Relaxed surfaces of Cu2ZnSiTeS3 (Cm)

Miller indices refer to the conventional cell with roughly a = 7.8 Å, b = 7.6 Å, c = 6.6 Å, beta = 124.9°. A slab's termination, or an adsorbate's site, needn't be the most stable one. Unless it was free, the lattice is the bulk crystal's, which may come from another functional.

A (010) slab (6 Cu, 9 S, 3 Si, 3 Te and 3 Zn atoms), relaxed in r2SCAN+rVV10:
24
Lattice="6.5859 0 0 -2.1976 6.3188 0 0 0 25.2874" pbc="T T F"
S 4.42 4.055 7.04
Cu 2.482 3.667 7.795
Te 5.564 0.821 8.491
Si 5.214 3.298 8.795
S 0.711 4.025 8.892
Zn 1.194 6.207 9.397
Cu 2.138 3.166 10.472
S 4.266 3.967 10.651
Cu 4.161 6.286 10.779
S 1.989 0.879 10.915
Si 3.107 0.211 12.644
S 5.21 0.77 12.644
Zn 5.216 3.124 12.644
Te 1.063 4.037 12.644
S 1.989 0.879 14.372
Cu 4.161 6.286 14.508
S 4.266 3.967 14.636
Cu 2.138 3.166 14.815
Zn 1.194 6.207 15.89
S 0.711 4.025 16.395
Si 5.214 3.298 16.493
Te 5.564 0.821 16.796
Cu 2.482 3.667 17.493
S 4.42 4.055 18.247

A (111) slab (8 Cu, 12 S, 4 Si, 4 Te and 4 Zn atoms), relaxed in r2SCAN+rVV10 with the first 13 atoms held:
32
Lattice="5.382 0 0 2.5808 9.6641 0 0 0 25.6544" pbc="T T F"
Si 3.95 2.561 10.566
S 2.784 0.756 10.902
Cu 6.826 8.687 11.189
Te 5.243 6.722 11.554
Zn 1.356 4.656 11.998
S 5.231 2.828 12.301
Cu 1.156 0.965 12.501
S 2.617 8.742 13.154
Si 3.833 7.02 13.577
S 2.668 5.215 13.913
Cu 4.129 3.482 14.201
Te 2.546 1.517 14.565
Zn 6.622 9.115 15.01
S 5.302 9.308 7.227
S 5.534 5.84 7.637
Si 6.193 7.731 8.139
Te 5.116 2.203 8.375
Cu 6.507 4.235 8.791
Zn 1.389 0.335 8.987
S 2.56 7.95 9.307
Cu 4.076 6.176 9.372
S 2.801 4.351 10.188
S 5.185 7.226 15.269
Cu 6.835 5.539 15.862
S 5.349 3.658 16.118
Si 1.076 1.852 16.559
Cu 3.581 7.556 16.736
S 2.615 9.623 16.893
Zn 3.464 4.04 17.461
Cu 3.718 0.837 17.82
Te 2.291 6.106 18.228
S 2.18 2.202 18.358

A (110) slab (12 Cu, 18 S, 6 Si, 6 Te and 6 Zn atoms), relaxed in r2SCAN+rVV10 with the first 18 atoms held:
48
Lattice="6.5859 0 0 -2.1976 9.8289 0 0 0 28.78" pbc="T T F"
Zn 5.254 2.063 11.97
Zn 0.862 6.977 11.97
Te 1.114 2.608 12.62
Te 3.309 7.523 12.62
Cu 2.189 0.395 13.288
Cu 4.383 5.31 13.288
S 4.286 1.059 13.908
S -0.106 5.973 13.908
Si 0.999 4.204 14.521
Si 3.193 9.118 14.521
S 3.05 4.62 15.017
S -1.342 9.535 15.017
Cu 4.383 2.798 15.396
Cu -0.009 7.713 15.396
S -0.106 3.293 16.157
S 2.088 8.208 16.157
Zn 0.862 1.211 16.81
Zn 3.056 6.125 16.81
Te 1.214 8.581 7.438
Te 5.497 3.936 7.543
Zn -0.304 6.536 7.767
Cu 0.017 2.009 8.874
S 2.231 1.965 8.861
Cu 2.102 6.683 8.871
S 4.345 6.871 9.188
Si 3.165 0.204 9.571
Si 5.291 5.013 9.774
S 5.268 0.652 10.072
S 0.831 5.436 10.247
Cu 2.128 3.542 10.472
Cu 4.371 8.68 10.601
S -0.05 9.075 11.253
S 4.211 4.083 11.364
Te 3.32 1.758 17.485
Te -1.092 6.627 17.452
Cu -0.119 4.38 18.233
Cu 2.105 9.313 18.246
S 6.476 0.187 18.702
S 2.043 5.127 18.679
Si 3.282 3.482 19.367
Si -1.347 8.146 19.434
Cu 0.148 2.109 19.832
Cu 2.514 6.907 19.898
S 5.254 3.768 20.049
S 0.788 8.376 19.983
Zn 2.902 0.73 20.143
S 2.099 2.612 20.957
S 4.249 7.511 21.1

A (110) slab (20 Cu, 30 S, 10 Si, 10 Te and 10 Zn atoms), relaxed in r2SCAN+rVV10 with the first 32 atoms held:
80
Lattice="6.5859 0 0 -2.1976 9.8289 0 0 0 38.4599" pbc="T T F"
Si 0.999 4.204 14.521
Si 3.193 9.118 14.521
S 3.05 4.62 15.017
S -1.342 9.535 15.017
Cu 4.383 2.798 15.396
Cu -0.009 7.713 15.396
S -0.106 3.293 16.157
S 2.088 8.208 16.157
Zn 0.862 1.211 16.81
Zn 3.056 6.125 16.81
Te 3.309 1.756 17.46
Te -1.083 6.671 17.46
Cu -0.009 4.458 18.128
Cu 2.185 9.372 18.128
S 6.48 0.206 18.748
S 2.088 5.121 18.748
Si 3.193 3.352 19.361
Si -1.199 8.266 19.361
S 5.244 3.768 19.857
S 0.852 8.682 19.857
Cu -0.009 1.946 20.236
Cu 2.185 6.861 20.236
S 2.088 2.441 20.997
S 4.282 7.355 20.997
Zn 3.056 0.359 21.65
Zn 5.251 5.273 21.65
Te 5.503 0.904 22.3
Te 1.111 5.818 22.3
Cu 2.185 3.605 22.968
Cu 4.379 8.52 22.968
S 4.282 4.269 23.588
S -0.11 9.183 23.588
Te 1.209 8.572 7.433
Te 5.504 3.944 7.558
Zn -0.309 6.533 7.784
Cu 0.037 2.022 8.863
S 2.247 1.984 8.86
Cu 2.09 6.684 8.892
S 4.335 6.857 9.198
Si 3.171 0.212 9.548
Si 5.294 5.005 9.801
S 5.278 0.651 10.037
S 0.823 5.46 10.29
Cu 2.125 3.555 10.487
Cu 4.384 8.693 10.56
S -0.048 9.087 11.232
S 4.219 4.057 11.384
Zn 5.237 1.982 11.968
Zn 0.869 7.027 12.027
Te 1.09 2.595 12.613
Te 3.333 7.565 12.597
Cu 2.186 0.384 13.258
Cu 4.366 5.328 13.285
S 4.274 1.048 13.91
S -0.116 5.976 13.917
Si 5.383 2.498 24.203
Si 0.996 7.417 24.211
S 0.855 2.896 24.698
S 3.054 7.818 24.69
Cu 2.23 1.103 25.041
Cu 4.375 5.987 25.114
S 4.296 1.606 25.852
S -0.122 6.541 25.852
Zn 0.863 4.459 26.453
Zn 3.041 9.342 26.47
Te 3.288 4.929 27.149
Te 1.118 0.08 27.151
Cu 4.28 2.696 27.929
Cu -0.098 7.643 27.946
S -0.147 3.457 28.342
S 2.082 8.333 28.378
Si 1.077 1.805 29.037
Si 3.038 6.465 29.12
Cu 4.534 0.424 29.508
Cu 0.31 5.236 29.571
S 3.048 2.078 29.729
S -1.418 6.7 29.676
Zn -1.5 8.89 29.796
S -0.104 0.937 30.629
S 2.041 5.833 30.782

A (111) slab (12 Cu, 18 S, 6 Si, 6 Te and 6 Zn atoms), relaxed in r2SCAN+rVV10 with the first 16 atoms held:
48
Lattice="5.382 0 0 2.5808 9.6641 0 0 0 31.6781" pbc="T T F"
S 2.617 8.742 13.154
Si 3.833 7.02 13.577
S 2.668 5.215 13.913
Cu 4.129 3.482 14.201
Te 2.546 1.517 14.565
Zn 6.622 9.115 15.01
S 5.115 7.287 15.313
Cu 6.422 5.424 15.513
S 5.302 3.537 16.165
Si 1.136 1.814 16.589
S 5.353 0.01 16.925
Cu 4.012 7.941 17.213
Te 2.43 5.976 17.577
Zn 3.925 3.909 18.022
S 2.418 2.082 18.325
Cu 3.725 0.218 18.524
S 5.315 9.3 7.221
S 5.524 5.845 7.671
Si 6.201 7.733 8.151
Te 5.131 2.192 8.308
Cu 1.131 4.22 8.781
Zn 1.383 0.317 8.969
S 2.565 7.955 9.326
Cu 4.074 6.175 9.415
S 2.814 4.336 10.164
Si 3.967 2.533 10.491
S 2.749 0.776 10.885
Cu 6.815 8.725 11.19
Te 5.278 6.721 11.584
Zn 1.386 4.631 12.004
S 5.229 2.822 12.25
Cu 1.146 0.97 12.512
S 5.207 7.982 19.173
Si 6.422 6.243 19.619
S 5.215 4.485 19.976
Cu 1.307 2.751 20.225
Te 5.106 0.783 20.574
Zn 3.764 8.326 20.991
S 2.36 6.464 21.329
Cu 3.996 4.784 21.929
S 2.52 2.903 22.15
Si 3.624 1.088 22.567
Cu 6.139 6.814 22.795
S 5.151 8.863 22.88
Zn 6.017 3.27 23.505
Cu 0.883 0.071 23.827
Te 4.866 5.344 24.282
S 4.723 1.427 24.373
